Relaxed point defects in DyNi4As2 (P42/mnm)

Each is one defect in a periodic cell, named by the atoms that it adds and removes. Nearby atoms may have rearranged, and its site needn't be the most stable one. Unless it was free, the lattice is the bulk crystal's, which may come from another functional.

One interstitial H atom (As8Dy4HNi16), relaxed in r2SCAN with the lattice free:
29
Lattice="0 0 -7.4675 -7.232 0 18.6686 0 7.232 -18.6687" pbc="T T T"
Ni -0.603 4.814 -16.795
Ni -2.488 6.672 -16.781
As -2.016 5.267 -14.934
Ni -0.603 4.891 -13.081
Ni -2.477 6.683 -13.068
Ni -1.174 3.067 -11.17
As -2.039 5.306 -11.185
Ni -4.23 6.205 -11.204
Ni -1.097 3.066 -7.456
Ni -4.219 6.194 -7.45
As -1.589 1.631 -5.599
Dy -3.593 3.7 -5.595
As -5.635 5.733 -5.584
As -1.549 1.653 -1.85
Dy -3.591 3.686 -1.861
As -5.596 5.756 -1.866
Ni -2.955 1.182 -0.003
Ni -6.01 4.32 0.031
As -5.168 2.12 3.735
Ni -6.087 4.32 3.745
Ni -2.966 1.192 3.752
Ni -4.707 0.704 5.6
Ni -6.582 2.495 5.587
H -7.208 3.693 6.543
As -5.146 2.081 7.484
Ni -6.581 2.572 9.341
Ni -4.697 0.715 9.355
Dy -7.201 0.078 11.213
Dy -7.215 0.076 14.947
